Relaxed structures: Fm-3m ScB12(100) on Fm-3m LaBi(100)

4 cells of ScB12(100) on 5 of LaBi(100), with [01-1] along [01-3]; the film is strained by +0.2% and +0.2% in the plane and −0.1% along its normal. The learned potential PET-MAD placed the film on the substrate, for up to three pairs of terminations. DFT then relaxed up to 6 Å on each side of the interface, with the rest of the substrate held and the rest of the film rigid, and the same atoms of each slab alone.

The interface (144 B, 20 Bi, 20 La and 12 Sc atoms), relaxed in r2SCAN+rVV10:
196
Lattice="4.6882 9.3764 0 -9.3764 4.6882 0 0 0 35.84" pbc="T T F"
Bi -0.005 0.016 6.944
Bi -4.693 4.704 6.944
Bi -0.005 4.704 6.944
Bi -4.693 9.392 6.944
Bi -0.005 9.392 6.944
La -2.348 2.364 7.079
La -7.036 7.052 7.079
La -2.348 7.052 7.079
La 2.34 7.052 7.079
La -2.348 11.74 7.079
La -0.002 0.012 10.233
La -4.69 4.701 10.233
La -0.002 4.701 10.233
La -4.69 9.389 10.233
La -0.002 9.389 10.233
Bi -2.351 2.354 10.29
Bi -7.039 7.042 10.29
Bi -2.351 7.042 10.29
Bi 2.337 7.042 10.29
Bi -2.351 11.73 10.29
Bi -4.696 4.702 13.469
Bi -0.009 4.707 13.52
La 2.356 7.05 13.488
La -2.352 7.12 13.544
La -2.296 2.335 13.583
La -7.071 7.036 13.586
Bi -4.734 9.37 13.633
Bi 0.041 9.415 13.607
La -2.36 11.69 13.603
Bi -4.663 14.037 13.678
Bi 2.246 6.766 16.608
La -4.597 4.88 16.68
La -0.188 4.788 16.839
Bi -2.306 7.276 16.786
Bi -2.242 2.362 16.865
Bi -2.118 11.744 16.912
La 0.144 9.405 17.139
Bi -7.327 6.852 17.177
La -4.883 9.183 17.348
La -4.796 13.662 17.389
B -2.207 8.67 18.838
B -5.503 6.809 18.913
B 2.614 6.393 18.951
B -3.208 11.405 18.989
B 0.329 1.73 19.061
B -1.73 10.299 19.096
B -1.065 2.738 19.16
B -4.178 5.794 19.239
B 1.3 7.51 19.232
B 1.774 9.106 19.241
B 0.586 3.35 19.309
B -4.461 4.17 19.309
B -0.649 4.371 19.35
B 2.933 8.016 19.335
B -3.398 9.794 19.331
B -5.761 5.196 19.4
B -1.752 7.524 20.035
B -5.806 8.054 20.04
B -6.369 9.822 20.015
B -4.061 2.805 20.096
B -8.732 5.122 20.09
B -1.137 5.73 20.089
B 1.228 10.397 20.088
B -3.503 12.687 20.06
B -0.453 10.808 20.19
B -2.362 2.362 20.323
B -7.061 4.639 20.347
B -2.814 6.158 20.273
B -0.054 7.082 20.255
B 1.897 3.816 20.364
B 4.23 8.482 20.351
B -4.694 9.379 20.388
B -0.638 0.395 21.506
B -2.178 1.096 21.504
B -2.993 3.518 21.488
B -2.22 5.022 21.483
B 1.743 5.148 21.477
B -7.681 5.837 21.483
B 0.183 5.838 21.477
B -6.86 7.322 21.482
B -3.011 7.382 21.491
B -4.571 8.055 21.499
B -0.682 8.208 21.46
B 0.09 9.724 21.47
B -5.401 10.543 21.486
B -4.552 12.014 21.494
B -0.694 11.982 21.477
B -2.229 12.704 21.49
Sc -0.306 3.059 21.662
Sc -4.894 5.426 21.688
Sc 2.071 7.818 21.677
Sc -2.578 10.111 21.657
B -4.197 3.132 22.7
B -7.275 4.61 22.724
B -1.002 5.364 22.703
B -8.85 5.453 22.745
B -5.723 7.715 22.745
B -1.842 7.818 22.728
B -7.307 8.546 22.716
B -4.933 9.322 22.72
B 1.325 10.043 22.711
B -3.381 12.388 22.741
B -2.627 2.293 22.772
B -2.573 6.213 22.786
B -0.276 7.005 22.763
B -6.512 10.134 22.759
B -0.224 10.893 22.806
B -4.941 13.234 22.763
B 0.139 1.874 23.946
B -1.448 2.666 23.947
B 0.932 3.462 23.949
B -4.549 4.218 23.946
B -0.656 4.253 23.948
B -6.136 5.01 23.947
B -3.756 5.806 23.949
B -5.344 6.598 23.948
B 2.483 6.562 23.946
B 0.896 7.354 23.947
B 3.276 8.15 23.949
B -2.205 8.906 23.946
B 1.688 8.942 23.948
B -3.792 9.698 23.947
B -1.412 10.494 23.949
B -3 11.286 23.948
B -1.121 1.476 25.178
B -5.809 3.82 25.178
B -1.803 3.871 25.216
B 0.491 4.639 25.215
B -3.303 4.653 25.177
B -6.491 6.215 25.216
B 1.223 6.164 25.178
Sc -1.428 6.569 25.185
B -7.991 6.997 25.177
B -4.197 6.984 25.215
B -3.465 8.508 25.178
B 0.541 8.559 25.216
Sc -6.116 8.913 25.185
B -0.959 9.341 25.177
B 2.835 9.328 25.215
B -4.147 10.903 25.216
Sc 0.916 11.257 25.185
B -5.647 11.686 25.177
B -1.853 11.672 25.215
Sc -3.772 13.601 25.185
B 0.162 1.806 26.312
B -4.526 4.15 26.312
B 2.506 6.494 26.312
B -2.182 8.838 26.312
B -1.428 2.633 26.468
B 0.939 3.422 26.465
B -0.643 4.221 26.52
B -6.116 4.977 26.468
B -3.749 5.766 26.465
B -5.331 6.565 26.52
B 0.916 7.321 26.468
B 3.283 8.11 26.465
B 1.701 8.909 26.52
B -3.772 9.665 26.468
B -1.405 10.454 26.465
B -2.987 11.254 26.52
B -4.136 2.982 27.482
B -8.824 5.326 27.482
B -1.792 7.67 27.482
B -6.48 10.015 27.482
B -2.537 2.291 27.764
B -7.225 4.635 27.764
B -2.653 6.155 27.759
B -0.193 6.979 27.764
B -7.341 8.499 27.759
B -4.881 9.324 27.764
B -0.309 10.843 27.759
B -4.997 13.188 27.759
B -0.979 5.229 27.876
B -5.667 7.573 27.876
B 1.365 9.917 27.876
B -3.323 12.261 27.876
Sc -0.224 2.977 28.596
Sc -4.912 5.321 28.596
Sc 2.12 7.665 28.596
Sc -2.568 10.009 28.596
B -1.885 1.04 28.707
B -6.574 3.385 28.707
B -2.426 4.765 28.708
B 0.459 5.729 28.707
B -7.115 7.109 28.708
B -4.229 8.073 28.707
B -0.082 9.454 28.708
B -4.771 11.798 28.708
B -0.333 0.494 28.965
B -5.021 2.838 28.965
B -3.346 3.4 28.967
B 2.011 5.182 28.965
B -8.034 5.744 28.967
B -2.677 7.526 28.965
B -1.002 8.088 28.967
B -5.69 10.432 28.967

The strained slab of Fm-3m ScB12(100) alone (144 B and 12 Sc atoms), relaxed in r2SCAN+rVV10:
156
Lattice="4.6882 9.3764 0 -9.3764 4.6882 0 0 0 23.04" pbc="T T F"
B 0.183 1.751 6.691
B -1.046 2.815 6.685
B 0.528 3.34 6.688
B -4.505 4.095 6.694
B -0.701 4.402 6.684
B -5.734 5.159 6.688
B -4.16 5.684 6.69
B 2.527 6.439 6.694
B -5.389 6.746 6.684
B 1.298 7.503 6.687
B 2.872 8.028 6.691
B -2.161 8.784 6.691
B 1.643 9.09 6.684
B -3.39 9.848 6.685
B -1.816 10.372 6.687
B -3.045 11.434 6.684
B -4.064 2.773 7.497
B -8.752 5.118 7.495
B -1.14 5.722 7.492
B -1.72 7.462 7.496
B -5.828 8.066 7.491
B -6.408 9.805 7.497
B 1.204 10.411 7.491
B -3.484 12.754 7.492
B -2.385 2.365 7.681
B 1.87 3.784 7.683
B -7.074 4.709 7.682
B -2.817 6.128 7.683
B -0.042 7.053 7.681
B 4.215 8.473 7.683
B -4.73 9.398 7.681
B -0.474 10.816 7.683
B -0.66 0.359 8.905
B -2.195 1.109 8.905
B -5.352 2.701 8.905
B -6.886 3.451 8.906
B -2.989 3.487 8.905
B -2.212 5.008 8.906
B 1.681 5.045 8.905
B -7.68 5.831 8.905
B 0.147 5.796 8.906
B -6.903 7.352 8.905
B -3.005 7.39 8.905
B -4.539 8.141 8.905
B -0.647 8.175 8.905
B 0.129 9.696 8.905
B -5.333 10.52 8.905
B -4.556 12.041 8.906
Sc -0.259 3.081 9.172
Sc -4.947 5.425 9.172
Sc 2.085 7.769 9.172
Sc -2.603 10.113 9.172
B -1.02 5.364 10.148
B -5.708 7.706 10.147
B 1.325 10.05 10.146
B -3.364 12.396 10.148
B -2.617 2.289 10.207
B -4.18 3.123 10.151
B -7.304 4.633 10.207
B -8.867 5.465 10.153
B -2.587 6.207 10.207
B -0.272 6.978 10.207
B -1.835 7.81 10.153
B -7.275 8.551 10.207
B -4.961 9.321 10.207
B -6.524 10.155 10.152
B -0.242 10.895 10.207
B -4.931 13.239 10.207
B 0.144 1.876 11.383
B -1.443 2.668 11.383
B 0.937 3.464 11.385
B -4.544 4.22 11.383
B -0.651 4.256 11.384
B -6.132 5.012 11.383
B -3.751 5.808 11.385
B -5.34 6.6 11.384
B 2.488 6.564 11.383
B 0.901 7.356 11.383
B 3.281 8.152 11.385
B -2.2 8.908 11.383
B 1.693 8.944 11.384
B -3.787 9.7 11.383
B -1.407 10.496 11.385
B -2.996 11.288 11.384
B -1.116 1.478 12.614
Sc -3.768 1.883 12.621
B -5.805 3.822 12.614
Sc -8.456 4.227 12.621
B -3.298 4.655 12.614
B 1.228 6.166 12.614
Sc -1.423 6.571 12.621
B -7.986 7 12.614
B -3.461 8.51 12.614
Sc -6.112 8.915 12.621
B -0.954 9.344 12.614
B -5.642 11.688 12.614
B -1.798 3.873 12.653
B 0.496 4.642 12.652
B -6.486 6.217 12.653
B -4.192 6.986 12.652
B 0.546 8.561 12.653
B 2.84 9.33 12.652
B -4.142 10.905 12.653
B -1.848 11.674 12.652
B 0.167 1.808 13.748
B -4.521 4.152 13.748
B 2.511 6.496 13.748
B -2.177 8.84 13.748
B -1.423 2.635 13.904
B 0.943 3.424 13.901
B -6.111 4.979 13.904
B -3.745 5.768 13.901
B 0.921 7.323 13.904
B 3.287 8.113 13.901
B -3.767 9.667 13.904
B -1.401 10.457 13.901
B -0.638 4.223 13.957
B -5.326 6.567 13.957
B 1.706 8.912 13.957
B -2.982 11.256 13.957
B -4.131 2.984 14.918
B -8.82 5.329 14.918
B -1.787 7.673 14.918
B -6.476 10.017 14.918
B -2.532 2.293 15.201
B -7.22 4.638 15.201
B -2.648 6.157 15.195
B -0.188 6.982 15.201
B -7.337 8.502 15.195
B -4.876 9.326 15.201
B -0.304 10.846 15.195
B -4.993 13.19 15.195
B -0.974 5.231 15.313
B -5.662 7.575 15.313
B 1.37 9.919 15.313
B -3.318 12.263 15.313
Sc -0.219 2.979 16.033
Sc -4.908 5.323 16.033
Sc 2.125 7.668 16.033
Sc -2.563 10.012 16.033
B -1.881 1.043 16.144
B -6.569 3.387 16.144
B -2.422 4.768 16.145
B 0.463 5.731 16.144
B -7.11 7.112 16.145
B -4.225 8.075 16.144
B -0.078 9.456 16.145
B -4.766 11.8 16.145
B -0.328 0.496 16.401
B -5.017 2.84 16.401
B -3.341 3.402 16.404
B 2.016 5.185 16.401
B -8.03 5.746 16.404
B -2.672 7.529 16.401
B -0.997 8.09 16.404
B -5.686 10.434 16.404

The interface (144 B, 20 Bi, 20 La and 12 Sc atoms), relaxed in r2SCAN+rVV10:
196
Lattice="4.6882 9.3764 0 -9.3764 4.6882 0 0 0 35.84" pbc="T T F"
Bi -0.005 0.016 6.873
Bi -4.693 4.704 6.873
Bi -0.005 4.704 6.873
Bi -4.693 9.392 6.873
Bi -0.005 9.392 6.873
La -2.348 2.364 7.007
La -7.036 7.052 7.007
La -2.348 7.052 7.007
La 2.34 7.052 7.007
La -2.348 11.74 7.007
La -0.002 0.012 10.162
Bi -2.351 2.354 10.219
La -4.69 4.701 10.162
La -0.002 4.701 10.162
Bi -7.039 7.042 10.219
Bi -2.351 7.042 10.219
Bi 2.337 7.042 10.219
La -4.69 9.389 10.162
La -0.002 9.389 10.162
Bi -2.351 11.73 10.219
Bi 0.004 0.007 13.468
La -2.355 2.377 13.498
Bi -4.686 4.698 13.494
Bi 0.002 4.708 13.471
La -7.016 7.024 13.494
La -2.366 7.033 13.492
La 2.348 7.044 13.483
Bi -4.685 9.395 13.475
Bi 0 9.379 13.476
La -2.321 11.741 13.489
La -0.045 0.064 16.701
La 0.073 4.656 16.707
La -4.623 9.381 16.724
La -0.056 9.382 16.716
Bi -2.344 2.313 16.836
Bi -7.016 7.083 16.822
Bi -2.282 7.057 16.833
Bi 2.372 7.058 16.846
Bi -2.404 11.703 16.818
La -4.691 4.692 16.975
B 1.433 5.704 19.323
B -3.215 7.477 19.3
B 0.856 7.502 19.297
B 3.209 8.303 19.303
B -5.582 11.155 19.297
B -1.488 11.224 19.302
B -1.828 3.277 19.403
B -7.566 6.044 19.418
B -5.528 3.42 19.459
B -3.269 4.18 19.464
B -6.128 5.142 19.459
B -3.863 5.905 19.463
B -0.886 0.45 19.582
B 0.859 4.181 19.595
Sc -5.921 8.023 19.634
B -0.541 8.35 19.571
B -4.172 10.336 19.579
Sc 1.209 10.69 19.633
Sc -1.268 5.844 19.714
Sc -3.441 12.848 19.707
B -3.644 8.883 20.309
B -1.061 9.811 20.296
B -1.297 1.915 20.422
B 1.273 2.715 20.424
B -2.72 10.583 20.449
B 0.42 1.091 20.459
B -0.449 3.535 20.463
B -1.988 8.112 20.456
B 2.727 5.78 20.574
B 1.929 8.221 20.566
B -4.295 3.476 20.722
B -5.104 5.849 20.719
B 1.107 6.603 20.724
B 3.561 7.401 20.701
B -5.863 4.266 20.877
B -3.538 5.058 20.88
B -4.666 8.573 21.734
B -0.041 10.123 21.727
B -2.31 1.551 21.795
B -3.91 2.31 21.837
B -0.786 4.592 21.83
B -8.616 4.725 21.827
B -5.492 7.013 21.836
B -1.616 7.08 21.831
B -7.094 7.766 21.798
B -6.27 9.348 21.778
B 1.557 9.343 21.772
B -3.095 11.614 21.825
B -7.045 3.867 21.948
B -0.04 6.224 21.888
B -4.671 12.471 21.873
B -2.354 5.451 21.951
Sc 2.33 7.004 22.984
B 0.341 8.964 23.04
B -5.054 9.734 23.041
Sc -0.011 2.317 23.115
B -2.709 2.708 23.082
B -1.931 4.199 23.108
B 1.919 4.27 23.06
Sc -4.7 4.661 23.099
B 0.395 4.994 23.08
B -7.471 5.118 23.106
B -6.691 6.609 23.082
B -2.764 6.697 23.111
B -4.277 7.438 23.064
B -0.43 7.46 23.084
B 4.267 9.006 23.076
Sc -2.36 9.345 23.131
B 2.743 9.733 23.057
B -4.285 11.239 23.08
B -0.437 11.251 23.062
B -1.95 11.995 23.108
B -2.339 1.54 24.336
B -3.926 2.333 24.335
B -7.027 3.884 24.336
B -0.787 4.639 24.337
B -8.614 4.677 24.335
B -2.375 5.433 24.337
B 0.005 6.228 24.336
B -5.475 6.984 24.337
B -1.582 7.021 24.335
B -7.063 7.777 24.337
B -4.683 8.572 24.336
B 1.557 9.328 24.337
B -6.27 9.365 24.335
B -0.031 10.121 24.337
B -3.131 11.672 24.337
B -4.719 12.465 24.337
B 0.378 1.142 25.545
B -1.222 1.911 25.544
B 1.199 2.718 25.546
B -4.31 3.486 25.545
B -0.401 3.479 25.535
B -5.91 4.255 25.544
B -3.489 5.062 25.546
B -5.089 5.823 25.535
B 2.723 5.83 25.545
B 1.122 6.599 25.544
B 3.543 7.406 25.546
B -1.966 8.174 25.545
B 1.943 8.167 25.535
B -3.566 8.943 25.544
B -1.145 9.75 25.546
B -2.745 10.511 25.535
Sc -1.184 5.822 26.57
Sc -5.873 8.166 26.57
Sc 1.16 10.51 26.57
Sc -3.529 12.854 26.57
B -0.851 0.753 26.803
B -5.539 3.097 26.803
B -1.609 3.068 26.805
B -3.094 3.909 26.803
B 0.81 3.88 26.802
B -6.298 5.412 26.805
B 1.493 5.441 26.803
B -3.878 6.224 26.802
B -7.782 6.253 26.803
B -3.195 7.785 26.803
B 0.735 7.757 26.805
B -0.749 8.597 26.803
B 3.154 8.568 26.802
B -3.954 10.101 26.805
B -5.438 10.941 26.803
B -1.534 10.912 26.802
B 0.449 0.927 27.973
B -4.239 3.271 27.973
B -0.472 3.693 27.994
B 2.793 5.615 27.973
B -5.16 6.037 27.994
B -1.895 7.959 27.973
B 1.872 8.381 27.994
B -2.816 10.725 27.994
B -0.878 2.022 28.219
B 0.857 2.602 28.218
B -5.567 4.366 28.219
B -3.831 4.946 28.218
B 1.466 6.71 28.219
B 3.201 7.29 28.218
B -3.223 9.054 28.219
B -1.487 9.634 28.218
B -3.788 1.923 28.948
B -8.476 4.267 28.948
B -1.444 6.611 28.948
B -6.132 8.956 28.948
B -2.186 1.581 29.041
B -6.874 3.926 29.041
B -0.924 5.045 28.964
B -2.521 5.381 29.043
B 0.158 6.27 29.041
B -5.612 7.389 28.964
B -7.209 7.725 29.043
B -4.53 8.614 29.041
B 1.42 9.733 28.964
B -0.177 10.069 29.043
B -3.268 12.077 28.964
B -4.865 12.413 29.043

The strained slab of Fm-3m ScB12(100) alone (144 B and 12 Sc atoms), relaxed in r2SCAN+rVV10:
156
Lattice="4.6882 9.3764 0 -9.3764 4.6882 0 0 0 23.04" pbc="T T F"
B -5.443 3.414 6.647
B -3.346 4.113 6.647
B -6.041 5.206 6.647
B 1.589 5.758 6.647
B -3.943 5.906 6.647
B 0.991 7.551 6.647
B 3.089 8.25 6.647
B -5.691 11.146 6.647
B -1.909 3.295 6.913
B 0.93 4.241 6.913
B -7.479 6.024 6.912
B -3.284 7.422 6.912
B -0.446 8.368 6.912
B 3.748 9.767 6.912
B -4.253 10.328 6.913
B -1.414 11.274 6.913
Sc -1.178 5.832 7.012
Sc -5.866 8.177 6.953
Sc 1.166 10.521 6.953
Sc -3.522 12.864 7.012
B -1.316 1.879 7.707
B 1.306 2.753 7.707
B -3.66 8.911 7.707
B -1.038 9.785 7.707
B 0.414 1.058 7.759
B -0.424 3.573 7.758
B -1.93 8.091 7.759
B -2.768 10.605 7.758
B -4.301 3.484 8
B -5.085 5.836 7.998
B 2.731 5.829 8
B 1.947 8.18 7.998
B -5.935 4.246 8.065
B -3.451 5.074 8.065
B 1.097 6.59 8.065
B 3.581 7.418 8.065
B -2.325 1.542 9.11
B -3.918 2.333 9.149
B -5.469 6.987 9.148
B -7.061 7.777 9.11
B -4.669 8.575 9.11
B 1.564 9.331 9.148
B -6.262 9.366 9.149
B -0.029 10.121 9.11
B -7.072 3.866 9.205
B -0.761 4.584 9.154
B -8.625 4.736 9.154
B -2.314 5.453 9.205
B -0.04 6.211 9.205
B -1.593 7.08 9.154
B -3.105 11.616 9.154
B -4.658 12.485 9.205
B -2.71 2.715 10.394
B -1.937 4.216 10.414
B 1.919 4.257 10.394
Sc -4.693 4.661 10.375
B 0.401 4.995 10.413
B -7.449 5.104 10.413
B -6.676 6.605 10.394
B -2.755 6.668 10.413
Sc 2.339 7.005 10.375
B -4.273 7.406 10.394
B -0.417 7.448 10.413
B 0.356 8.949 10.394
B 4.277 9.012 10.413
B -5.054 9.747 10.394
B 2.759 9.75 10.394
B -4.281 11.248 10.414
B -0.425 11.289 10.394
B -1.943 12.027 10.413
Sc -0.005 2.317 10.451
Sc -2.349 9.349 10.451
B -2.331 1.541 11.664
B -3.918 2.334 11.662
B -7.019 3.885 11.664
B -0.779 4.641 11.664
B -8.607 4.678 11.662
B -2.367 5.434 11.665
B 0.013 6.229 11.664
B -5.467 6.985 11.664
B -1.574 7.022 11.662
B -7.055 7.778 11.665
B -4.675 8.573 11.664
B 1.565 9.329 11.664
B -6.263 9.366 11.662
B -0.023 10.122 11.665
B -3.123 11.673 11.664
B -4.711 12.466 11.665
B 0.386 1.143 12.873
B -1.214 1.912 12.872
B 1.207 2.719 12.873
B -4.302 3.487 12.873
B -0.393 3.48 12.862
B -5.902 4.256 12.872
B -3.481 5.063 12.873
B -5.081 5.824 12.862
B 2.73 5.831 12.873
B 1.13 6.601 12.872
B 3.551 7.407 12.873
B -1.958 8.175 12.873
B 1.951 8.168 12.862
B -3.558 8.945 12.872
B -1.137 9.751 12.873
B -2.737 10.512 12.862
Sc -1.177 5.823 13.898
Sc -5.865 8.167 13.898
Sc 1.168 10.511 13.898
Sc -3.521 12.855 13.898
B -0.843 0.754 14.13
B -5.531 3.098 14.13
B -1.602 3.07 14.132
B -3.086 3.91 14.13
B 0.818 3.881 14.13
B -6.29 5.414 14.132
B 1.501 5.442 14.13
B -3.87 6.225 14.13
B -7.774 6.254 14.13
B -3.187 7.786 14.13
B 0.742 7.758 14.132
B -0.742 8.598 14.13
B 3.162 8.569 14.13
B -3.946 10.102 14.132
B -5.43 10.943 14.13
B -1.526 10.913 14.13
B 0.457 0.928 15.301
B -4.232 3.272 15.301
B -0.464 3.694 15.321
B 2.801 5.616 15.301
B -5.153 6.038 15.321
B -1.888 7.96 15.301
B 1.88 8.383 15.321
B -2.809 10.727 15.321
B -0.871 2.023 15.546
B 0.865 2.603 15.546
B -5.559 4.367 15.546
B -3.823 4.947 15.546
B 1.473 6.711 15.546
B 3.209 7.291 15.546
B -3.215 9.055 15.546
B -1.479 9.635 15.546
B -3.78 1.924 16.275
B -8.468 4.268 16.275
B -0.916 5.046 16.291
B -1.436 6.613 16.275
B -5.604 7.39 16.291
B -6.124 8.957 16.275
B 1.428 9.735 16.291
B -3.26 12.079 16.291
B -2.178 1.583 16.369
B -6.866 3.927 16.369
B -2.513 5.382 16.371
B 0.166 6.271 16.369
B -7.201 7.726 16.371
B -4.522 8.615 16.369
B -0.169 10.07 16.371
B -4.857 12.414 16.371
